Relaxed crystal structures

Pt4Si (P4/nmm), relaxed in r2SCAN+rVV10:
{"group": "P4/nmm", "origin": 2, "cell": {"a": 3.936, "c": 9.83}, "sites": [["Pt", "2a", 0.75, 0.25, 0], ["Pt", "2c", 0.25, 0.25, 0.4996], ["Pt", "4f", 0.75, 0.25, 0.2904], ["Si", "2c", 0.25, 0.25, 0.1497]]}

CoAl6 (Cmcm), relaxed in r2SCAN+rVV10:
{"group": "Cmcm", "cell": {"a": 7.386, "b": 6.375, "c": 8.68}, "sites": [["Co", "4c", 0, 0.0363, 0.25], ["Al", "8e", 0.1792, 0, 0], ["Al", "8f", 0, 0.3537, 0.0996], ["Al", "8g", 0.1814, 0.7053, 0.25]]}

CoAl6 (Cmcm), relaxed in PBEsol:
{"group": "Cmcm", "cell": {"a": 7.407, "b": 6.407, "c": 8.705}, "sites": [["Co", "4c", 0, 0.037, 0.25], ["Al", "8e", 0.1791, 0, 0], ["Al", "8f", 0, 0.3539, 0.0996], ["Al", "8g", 0.1811, 0.7063, 0.25]]}

Ho3Ga4 (Immm), relaxed in r2SCAN+rVV10:
{"group": "Immm", "cell": {"a": 4.067, "b": 4.168, "c": 18.014}, "sites": [["Ho", "2a", 0, 0, 0], ["Ho", "4j", 0.5, 0, 0.1858], ["Ga", "4i", 0, 0, 0.4334], ["Ga", "4j", 0.5, 0, 0.3551]]}

Ta8Ir (I4/mmm), relaxed in r2SCAN+rVV10:
{"group": "I4/mmm", "cell": {"a": 9.699, "c": 3.313}, "sites": [["Ta", "8h", 0.3354, 0.3354, 0], ["Ta", "8i", 0.3327, 0, 0], ["Ir", "2a", 0, 0, 0]]}

ZrPd2 (I4/mmm), relaxed in r2SCAN+rVV10:
{"group": "I4/mmm", "cell": {"a": 3.429, "c": 8.657}, "sites": [["Zr", "2a", 0, 0, 0], ["Pd", "4e", 0, 0, 0.3372]]}

ZrPd2 (Immm), relaxed in r2SCAN+rVV10:
{"group": "Immm", "cell": {"a": 3.371, "b": 3.486, "c": 8.655}, "sites": [["Zr", "2a", 0, 0, 0], ["Pd", "4i", 0, 0, 0.3372]]}
